Relaxed surfaces of CdGa2S4 (I-4)

Miller indices refer to the conventional cell with roughly a = 5.6 Å, c = 10.2 Å. A slab's termination, or an adsorbate's site, needn't be the most stable one. Unless it was free, the lattice is the bulk crystal's, which may come from another functional.

A (101) slab (3 Cd, 6 Ga and 12 S atoms), relaxed in r2SCAN with the first 7 atoms held:
21
Lattice="5.598 0 0 -2.799 5.8192 0 0 0 27.7456" pbc="T T F"
S -1.272 5.056 12.098
Cd 2.799 3.127 12.743
S 4.293 1.181 13.418
Ga 0 5.363 13.97
S 1.272 3.619 14.717
Ga 0 1.78 15.197
S -1.494 5.777 15.648
S 1.649 1.891 7.095
Cd 0.249 0.293 8.223
S -1.325 3.897 8.524
Ga 2.732 2.253 8.955
S 4.006 0.523 9.879
Ga 0.023 4.436 10.253
S 1.319 2.65 10.779
S 4.378 2.349 17.088
Cd 2.803 0.474 17.575
S 1.4 4.261 18.347
Ga -0.007 2.531 19
Ga 3.14 4.636 19.625
S 1.334 0.816 19.708
S -1.392 3.062 20.692

A (100) slab (4 Cd, 8 Ga and 16 S atoms), relaxed in r2SCAN:
28
Lattice="5.598 0 0 0 10.2036 0 0 0 25.7647" pbc="T T F"
S 4.482 6.277 7.04
S 1.418 8.977 7.344
Ga 5.577 7.593 8.385
Cd 3.066 5.563 8.831
Ga 2.486 9.767 9.046
S 4.235 8.803 9.948
S 1.552 1.384 9.987
S 1.2 6.52 10.123
S 4.269 3.719 10.198
Ga 0.028 5.082 11.439
Cd 5.57 0.062 11.528
Ga 2.817 2.561 11.511
S 4.344 6.488 12.742
S 1.308 3.733 12.762
S 4.053 1.386 13.022
S 1.491 8.835 13.002
Cd 2.827 5.163 14.237
Ga 5.58 7.663 14.253
Ga 2.771 10.183 14.325
S 1.599 1.418 15.641
S 4.128 8.821 15.566
S 4.162 3.702 15.817
S 1.247 6.486 15.778
Ga 0.313 4.665 16.718
Cd 5.331 0.461 16.934
Ga 2.82 2.491 17.379
S 1.381 3.875 18.421
S 3.915 1.176 18.724

A (121) slab (5 Cd, 10 Ga and 20 S atoms), relaxed in r2SCAN with the first 13 atoms held:
35
Lattice="6.4573 0 0 0.8222 10.1832 0 0 0 26.3957" pbc="T T F"
S 4.249 0.983 11.046
Ga 5.655 5.19 11.445
S 3.532 4.488 11.912
Cd 4.853 8.84 12.053
S 2.452 8.075 12.401
S 1.077 1.45 12.852
Ga 2.427 5.959 13.268
S 6.675 5.403 13.477
Ga 1.624 9.61 13.876
S 5.959 8.908 14.343
Cd 6.457 3.077 14.484
S 4.056 2.312 14.833
S 3.503 5.87 15.284
S 5.031 9.321 7.617
S 3.584 2.844 7.796
S 2.335 6.538 8.153
Ga 4.102 7.629 8.679
Cd 0.847 8.524 8.66
Ga 3.407 0.998 8.907
S 1.159 0.419 9.283
Cd 2.543 4.218 9.535
S 6.516 3.717 9.975
S 5.657 7.189 10.277
Ga 6.44 1.597 10.862
Ga 4.076 0.228 15.761
S 2.682 9.804 15.874
Ga 3.233 3.843 16.34
S 1.073 3.168 16.804
Cd 2.611 7.523 17.073
S 6.642 6.849 17.355
Ga 6.132 4.733 17.595
S 5.082 0.208 17.759
S 4.24 3.988 18.337
Ga 5.268 8.394 18.364
S 3.538 7.683 19.363

A (103) slab (4 Cd, 8 Ga and 16 S atoms), relaxed in r2SCAN with the first 12 atoms held:
28
Lattice="5.598 0 0 -2.799 9.8254 0 0 0 25.4787" pbc="T T F"
Ga 0 2.649 10.617
S 1.272 4.482 11.12
Ga 0 6.366 11.344
S 1.494 8.06 11.683
Cd 2.799 0.257 12.07
S 4.326 2.251 12.475
S -1.494 5.886 13.004
Ga 2.799 7.69 13.524
S -1.527 9.523 14.027
Ga 0 1.582 14.25
S 1.494 3.276 14.589
Cd 0 5.298 14.977
S 1.441 5.719 7.057
S 1.013 9.378 7.446
Ga 0.396 7.317 8.026
Ga 3.013 1.095 8.746
S 4.256 2.955 8.743
Cd 2.728 5.043 9.054
S -1.236 7.056 9.556
S 1.248 0.774 10.058
S 1.504 7.33 15.366
S 4.132 1.147 15.913
Ga 2.731 2.917 16.538
S 4.06 4.826 16.93
Ga 3.005 6.794 16.988
Cd 0.35 0.62 17.691
S 1.679 2.528 18.395
S -1.99 8.172 18.477
